Relaxed structures: Fm-3m YN(100) on R-3c Al2O3(0001)

5 cells of YN(100) on 3 of Al2O3(0001), with [001] along [1-210]; the film is strained by +1.0% and −2.8% in the plane and +0.7% along its normal. The learned potential PET-MAD placed the film on the substrate, for up to three pairs of terminations. DFT then relaxed up to 6 Å on each side of the interface, with the rest of the substrate held and the rest of the film rigid, and the same atoms of each slab alone.

The interface (48 Al, 50 N, 72 O and 50 Y atoms), relaxed in r2SCAN+rVV10:
220
Lattice="4.7491 0 0 -2.3745 12.3384 0 0 0 53.76" pbc="T T F"
Al 0.001 2.742 6.899
Al 2.375 6.855 6.899
Al 0.001 10.968 6.899
O 3.249 0.062 7.092
O 0.804 1.268 7.092
O 3.071 2.781 7.091
O 0.875 4.175 7.092
O 3.178 5.381 7.092
O 0.697 6.894 7.091
O -1.5 8.288 7.092
O 0.804 9.494 7.092
O -1.678 11.007 7.091
Al 2.375 1.37 7.974
Al 0 5.483 7.974
Al 2.375 9.595 7.974
Al 0 0 8.238
Al 2.375 4.112 8.238
Al 0 8.225 8.238
O 1.637 0.089 9.238
O 3.853 1.371 9.239
O 1.634 2.649 9.238
O -0.737 4.202 9.238
O 1.478 5.484 9.239
O -0.74 6.762 9.238
O 1.637 8.314 9.238
O -0.896 9.596 9.239
O 1.634 10.875 9.238
Al 0 2.741 10.113
Al 2.375 6.854 10.113
Al 0 10.967 10.113
Al 2.374 1.371 10.57
Al 0 5.484 10.57
Al 2.374 9.597 10.57
O 0.727 1.482 11.415
O 3.295 2.742 11.415
O 0.727 4.001 11.415
O 3.102 5.595 11.415
O 0.92 6.855 11.415
O 3.102 8.114 11.415
O 0.727 9.708 11.415
O -1.454 10.967 11.415
O 0.727 12.227 11.415
Al 0 0 12.254
Al 2.375 4.113 12.254
Al 0 8.226 12.254
Al 0 2.742 12.736
Al 2.374 6.855 12.736
Al 0 10.967 12.736
O 1.454 0 13.574
O 4.022 1.26 13.574
O 1.647 2.853 13.574
O 3.829 4.113 13.574
O 1.647 5.372 13.574
O -0.727 6.966 13.574
O 1.454 8.226 13.574
O -0.727 9.485 13.574
O 1.647 11.079 13.574
Al 2.374 1.371 14.412
Al 0 5.484 14.412
Al 2.374 9.597 14.412
Al 0 0 14.895
Al 2.375 4.113 14.895
Al 0 8.226 14.895
O 3.102 0.111 15.733
O 0.92 1.371 15.733
O 3.102 2.631 15.733
O 0.727 4.224 15.733
O 3.295 5.484 15.733
O 0.727 6.743 15.733
O 3.102 8.337 15.733
O 0.92 9.597 15.733
O -1.647 10.856 15.733
Al 0 2.742 16.571
Al 2.374 6.855 16.571
Al 0 10.967 16.571
Al 2.374 1.371 17.054
Al 0 5.484 17.054
Al 2.374 9.597 17.054
O 4.022 1.482 17.892
O 1.454 2.742 17.892
O -0.727 4.001 17.892
O 1.647 5.595 17.892
O -0.92 6.855 17.892
O 1.647 8.114 17.892
O -0.727 9.708 17.892
O 1.454 10.967 17.892
O -0.727 12.227 17.892
Al 4.742 0.002 18.71
Al 2.352 4.079 18.777
Al 0.024 8.263 18.794
Al 2.394 6.849 19.077
Al -0.006 2.752 19.23
Al -0.013 10.969 19.237
O 3.264 0.006 20.019
O 0.731 1.277 20.014
O 3.094 2.884 20.071
O 0.919 4.125 20.085
O 0.884 6.93 20.147
O -1.484 8.167 20.149
O 0.723 9.483 20.092
O -1.67 11.035 20.063
O 3.121 5.481 20.171
Al 2.337 1.369 21.013
Al 0.053 5.416 21.192
Al 2.404 9.678 21.218
Al 4.707 0.012 21.256
Al 2.417 4.055 21.472
Al 0.043 8.302 21.465
Al 2.41 6.851 21.555
O 1.493 0.156 22.124
O 3.801 1.278 22.119
O 1.572 5.464 22.242
O -0.711 6.817 22.183
O 1.661 8.295 22.23
O 1.671 2.664 22.275
O -0.703 4.091 22.313
O -0.76 9.665 22.329
O 1.671 10.997 22.277
Al 0.015 2.506 22.822
Al 0.014 11.222 22.835
Y 2.354 2.136 24.738
N -0.006 2.176 24.658
N -0.005 11.586 24.669
Y -0.032 4.635 24.809
Y 2.339 6.902 24.813
Y 2.352 11.604 24.78
Y -0.038 9.165 24.916
N 2.36 4.447 25.014
N -0.003 6.899 25.075
N 2.35 9.325 25.062
N 2.35 1.91 27.126
N 2.35 11.863 27.14
Y -0.02 1.98 27.201
Y -0.021 11.807 27.227
N -0.025 4.405 27.297
Y 2.351 4.445 27.277
Y -0.024 6.865 27.341
N 2.352 6.884 27.314
Y 2.349 9.314 27.315
N -0.028 9.374 27.313
N -0.024 1.949 29.735
Y 2.351 1.949 29.735
Y -0.024 4.417 29.735
N 2.351 4.417 29.735
N -0.024 6.885 29.735
Y 2.351 6.885 29.735
Y -0.024 9.352 29.735
N 2.351 9.352 29.735
N -0.024 11.82 29.735
Y 2.351 11.82 29.735
Y -0.024 1.949 32.194
N 2.351 1.949 32.194
N -0.024 4.417 32.194
Y 2.351 4.417 32.194
Y -0.024 6.885 32.194
N 2.351 6.885 32.194
N -0.024 9.352 32.194
Y 2.351 9.352 32.194
Y -0.024 11.82 32.194
N 2.351 11.82 32.194
N -0.024 1.949 34.654
Y 2.351 1.949 34.654
Y -0.024 4.417 34.654
N 2.351 4.417 34.654
N -0.024 6.885 34.654
Y 2.351 6.885 34.654
Y -0.024 9.352 34.654
N 2.351 9.352 34.654
N -0.024 11.82 34.654
Y 2.351 11.82 34.654
Y -0.024 1.949 37.113
N 2.351 1.949 37.113
N -0.024 4.417 37.113
Y 2.351 4.417 37.113
Y -0.024 6.885 37.113
N 2.351 6.885 37.113
N -0.024 9.352 37.113
Y 2.351 9.352 37.113
Y -0.024 11.82 37.113
N 2.351 11.82 37.113
N -0.024 1.949 39.572
Y 2.351 1.949 39.572
Y -0.024 4.417 39.572
N 2.351 4.417 39.572
N -0.024 6.885 39.572
Y 2.351 6.885 39.572
Y -0.024 9.352 39.572
N 2.351 9.352 39.572
N -0.024 11.82 39.572
Y 2.351 11.82 39.572
Y -0.024 1.949 42.031
N 2.351 1.949 42.031
N -0.024 4.417 42.031
Y 2.351 4.417 42.031
Y -0.024 6.885 42.031
N 2.351 6.885 42.031
N -0.024 9.352 42.031
Y 2.351 9.352 42.031
Y -0.024 11.82 42.031
N 2.351 11.82 42.031
N -0.025 1.948 44.511
Y 2.351 1.949 44.494
Y -0.023 4.417 44.494
N 2.35 4.416 44.511
N -0.025 6.884 44.511
Y 2.351 6.885 44.494
Y -0.023 9.352 44.494
N 2.349 9.351 44.511
N -0.025 11.819 44.511
Y 2.351 11.82 44.494
N 2.35 1.946 46.848
N -0.025 4.414 46.848
N 2.35 6.882 46.848
N -0.025 9.35 46.848
N 2.35 11.817 46.848
Y -0.025 1.946 46.891
Y 2.35 4.413 46.891
Y -0.025 6.881 46.891
Y 2.35 9.349 46.891
Y -0.024 11.816 46.891

The strained slab of Fm-3m YN(100) alone (50 N and 50 Y atoms), relaxed in r2SCAN+rVV10:
100
Lattice="4.7491 0 0 -2.3745 12.3384 0 0 0 35.84" pbc="T T F"
Y 2.354 1.947 6.91
Y -0.02 4.415 6.912
Y 2.355 6.882 6.911
Y -0.019 9.351 6.911
Y 2.356 11.817 6.91
N -0.022 1.95 6.957
N 2.354 4.416 6.955
N -0.021 6.885 6.955
N 2.354 9.356 6.955
N -0.019 11.821 6.957
Y -0.019 1.947 9.311
N 2.355 1.954 9.295
N -0.02 4.421 9.293
Y 2.356 4.415 9.309
Y -0.019 6.883 9.309
N 2.355 6.89 9.29
N -0.02 9.358 9.293
Y 2.355 9.352 9.31
Y -0.019 11.819 9.311
N 2.355 11.825 9.294
N -0.019 1.952 11.774
Y 2.356 1.952 11.774
Y -0.019 4.419 11.774
N 2.356 4.419 11.774
N -0.019 6.887 11.774
Y 2.356 6.887 11.774
Y -0.019 9.355 11.774
N 2.356 9.355 11.774
N -0.019 11.822 11.774
Y 2.356 11.822 11.774
Y -0.019 1.952 14.234
N 2.356 1.952 14.234
N -0.019 4.419 14.234
Y 2.356 4.419 14.234
Y -0.019 6.887 14.234
N 2.356 6.887 14.234
N -0.019 9.355 14.234
Y 2.356 9.355 14.234
Y -0.019 11.822 14.234
N 2.356 11.822 14.234
N -0.019 1.952 16.693
Y 2.356 1.952 16.693
Y -0.019 4.419 16.693
N 2.356 4.419 16.693
N -0.019 6.887 16.693
Y 2.356 6.887 16.693
Y -0.019 9.355 16.693
N 2.356 9.355 16.693
N -0.019 11.822 16.693
Y 2.356 11.822 16.693
Y -0.019 1.952 19.152
N 2.356 1.952 19.152
N -0.019 4.419 19.152
Y 2.356 4.419 19.152
Y -0.019 6.887 19.152
N 2.356 6.887 19.152
N -0.019 9.355 19.152
Y 2.356 9.355 19.152
Y -0.019 11.822 19.152
N 2.356 11.822 19.152
N -0.019 1.952 21.611
Y 2.356 1.952 21.611
Y -0.019 4.419 21.611
N 2.356 4.419 21.611
N -0.019 6.887 21.611
Y 2.356 6.887 21.611
Y -0.019 9.355 21.611
N 2.356 9.355 21.611
N -0.019 11.822 21.611
Y 2.356 11.822 21.611
Y -0.019 1.952 24.07
N 2.356 1.952 24.07
N -0.019 4.419 24.07
Y 2.356 4.419 24.07
Y -0.019 6.887 24.07
N 2.356 6.887 24.07
N -0.019 9.355 24.07
Y 2.356 9.355 24.07
Y -0.019 11.822 24.07
N 2.356 11.822 24.07
N -0.02 1.95 26.55
Y 2.356 1.952 26.533
Y -0.018 4.419 26.533
N 2.354 4.418 26.55
N -0.02 6.886 26.55
Y 2.356 6.887 26.533
Y -0.018 9.355 26.533
N 2.354 9.354 26.55
N -0.02 11.821 26.55
Y 2.356 11.822 26.533
Y -0.02 1.948 28.93
N 2.355 1.949 28.887
N -0.02 4.416 28.887
Y 2.355 4.416 28.93
Y -0.02 6.883 28.93
N 2.355 6.884 28.887
N -0.02 9.352 28.887
Y 2.355 9.351 28.93
Y -0.02 11.819 28.93
N 2.355 11.819 28.887
